Relaxed structures: La2CuAuZn4Ge2

In La2CuAuZn4Ge2, a fraction x of the Ge atoms was replaced by Sn. Every composition used one cell of 10 atoms with 2 of these sites, and the atoms and the lattice relaxed.

La2CuAuZn4Ge2 (Amm2), relaxed in r2SCAN (our DFT code):
{"group": "Amm2", "cell": {"a": 6.015, "b": 6.018, "c": 10.749}, "sites": [["Au", "2a", 0, 0, 0.3611], ["Cu", "2b", 0.5, 0, 0.8753], ["Ge", "2a", 0, 0, 0.6025], ["Ge", "2b", 0.5, 0, 0.0974], ["La", "2a", 0, 0, 0.0006], ["La", "2b", 0.5, 0, 0.49], ["Zn", "8f", 0.2657, 0.2359, 0.7421]]}

La2CuAuZn4Ge2 (Amm2), relaxed in BEEF-vdW (VASP):
{"group": "Amm2", "cell": {"a": 6.065, "b": 6.064, "c": 11.065}, "sites": [["Au", "2a", 0, 0, 0.6349], ["Cu", "2b", 0.5, 0, 0.1242], ["Ge", "2a", 0, 0, 0.3985], ["Ge", "2b", 0.5, 0, 0.9057], ["La", "2a", 0, 0, 0.9985], ["La", "2b", 0.5, 0, 0.508], ["Zn", "8f", 0.2649, 0.2384, 0.2587]]}

La2CuAuZn4Ge2 (Amm2), relaxed in r2SCAN+D3(BJ) (our DFT code):
{"group": "Amm2", "cell": {"a": 5.977, "b": 5.979, "c": 10.678}, "sites": [["Au", "2a", 0, 0, 0.3616], ["Cu", "2b", 0.5, 0, 0.8758], ["Ge", "2a", 0, 0, 0.603], ["Ge", "2b", 0.5, 0, 0.0979], ["La", "2a", 0, 0, 0.0001], ["La", "2b", 0.5, 0, 0.4898], ["Zn", "8f", 0.2658, 0.2358, 0.7418]]}

La2CuAuZn4Ge2 (Amm2), relaxed in HISS (our DFT code):
{"group": "Amm2", "cell": {"a": 5.969, "b": 5.978, "c": 11.016}, "sites": [["Au", "2a", 0, 0, 0.3683], ["Cu", "2b", 0.5, 0, 0.8755], ["Ge", "2a", 0, 0, 0.6022], ["Ge", "2b", 0.5, 0, 0.0947], ["La", "2a", 0, 0, 0.9998], ["La", "2b", 0.5, 0, 0.4944], ["Zn", "8f", 0.2619, 0.2424, 0.7401]]}

La2CuAuZn4SnGe (Amm2), relaxed in PBEsol (our DFT code):
{"group": "Amm2", "cell": {"a": 6.145, "b": 6.072, "c": 10.603}, "sites": [["Au", "2a", 0, 0, 0.3624], ["Cu", "2b", 0.5, 0, 0.8631], ["Ge", "2b", 0.5, 0, 0.083], ["La", "2a", 0, 0, 0.9897], ["La", "2b", 0.5, 0, 0.4983], ["Sn", "2a", 0, 0, 0.6194], ["Zn", "8f", 0.2835, 0.2341, 0.2449]]}

La2CuAuZn4SnGe (Amm2), relaxed in BEEF-vdW (VASP):
{"group": "Amm2", "cell": {"a": 6.271, "b": 6.181, "c": 10.991}, "sites": [["Au", "2a", 0, 0, 0.6376], ["Cu", "2b", 0.5, 0, 0.133], ["Ge", "2b", 0.5, 0, 0.9157], ["La", "2a", 0, 0, 0.0094], ["La", "2b", 0.5, 0, 0.5041], ["Sn", "2a", 0, 0, 0.384], ["Zn", "8f", 0.2826, 0.2379, 0.7552]]}

La2CuAuZn4SnGe (Amm2), relaxed in r2SCAN+D3(BJ) (our DFT code):
{"group": "Amm2", "cell": {"a": 6.16, "b": 6.069, "c": 10.685}, "sites": [["Au", "2a", 0, 0, 0.3608], ["Cu", "2b", 0.5, 0, 0.866], ["Ge", "2b", 0.5, 0, 0.0854], ["La", "2a", 0, 0, 0.9886], ["La", "2b", 0.5, 0, 0.4959], ["Sn", "2a", 0, 0, 0.6185], ["Zn", "8f", 0.284, 0.2371, 0.245]]}

La2CuAuZn4SnGe (Amm2), relaxed in HISS (our DFT code):
{"group": "Amm2", "cell": {"a": 6.17, "b": 6.119, "c": 10.882}, "sites": [["Au", "2a", 0, 0, 0.6369], ["Cu", "2b", 0.5, 0, 0.1324], ["Ge", "2b", 0.5, 0, 0.9142], ["La", "2a", 0, 0, 0.0087], ["La", "2b", 0.5, 0, 0.5031], ["Sn", "2a", 0, 0, 0.3847], ["Zn", "8f", 0.2805, 0.2367, 0.7561]]}

La2CuAuZn4SnGe (Amm2), relaxed in HSE06 (our DFT code):
{"group": "Amm2", "cell": {"a": 6.187, "b": 6.134, "c": 10.905}, "sites": [["Au", "2a", 0, 0, 0.3624], ["Cu", "2b", 0.5, 0, 0.8674], ["Ge", "2b", 0.5, 0, 0.0854], ["La", "2a", 0, 0, 0.9917], ["La", "2b", 0.5, 0, 0.4966], ["Sn", "2a", 0, 0, 0.614], ["Zn", "8f", 0.28, 0.2378, 0.2445]]}

La2CuAuZn4Sn2 (Amm2), relaxed in PBEsol (our DFT code):
{"group": "Amm2", "cell": {"a": 6.164, "b": 6.192, "c": 10.834}, "sites": [["Au", "2a", 0, 0, 0.3466], ["Cu", "2b", 0.5, 0, 0.875], ["La", "2a", 0, 0, 0.9919], ["La", "2b", 0.5, 0, 0.4787], ["Sn", "2a", 0, 0, 0.5969], ["Sn", "2b", 0.5, 0, 0.1057], ["Zn", "8f", 0.2652, 0.2257, 0.7501]]}

La2CuAuZn4Sn2 (Amm2), relaxed in r2SCAN+D3(BJ) (our DFT code):
{"group": "Amm2", "cell": {"a": 6.178, "b": 6.195, "c": 10.926}, "sites": [["Au", "2a", 0, 0, 0.3494], ["Cu", "2b", 0.5, 0, 0.8738], ["La", "2a", 0, 0, 0.9898], ["La", "2b", 0.5, 0, 0.4788], ["Sn", "2a", 0, 0, 0.5998], ["Sn", "2b", 0.5, 0, 0.1042], ["Zn", "8f", 0.2664, 0.2282, 0.7499]]}

La2CuAuZn4Sn2 (Amm2), relaxed in HISS (our DFT code):
{"group": "Amm2", "cell": {"a": 6.216, "b": 6.225, "c": 11.115}, "sites": [["Au", "2a", 0, 0, 0.3566], ["Cu", "2b", 0.5, 0, 0.8711], ["La", "2a", 0, 0, 0.9892], ["La", "2b", 0.5, 0, 0.4831], ["Sn", "2a", 0, 0, 0.6018], ["Sn", "2b", 0.5, 0, 0.0997], ["Zn", "8f", 0.2642, 0.2366, 0.7485]]}

La2CuAuZn4Sn2 (Amm2), relaxed in HSE06 (our DFT code):
{"group": "Amm2", "cell": {"a": 6.23, "b": 6.244, "c": 11.136}, "sites": [["Au", "2a", 0, 0, 0.3559], ["Cu", "2b", 0.5, 0, 0.8705], ["La", "2a", 0, 0, 0.9897], ["La", "2b", 0.5, 0, 0.4833], ["Sn", "2a", 0, 0, 0.6008], ["Sn", "2b", 0.5, 0, 0.099], ["Zn", "8f", 0.2641, 0.2365, 0.749]]}
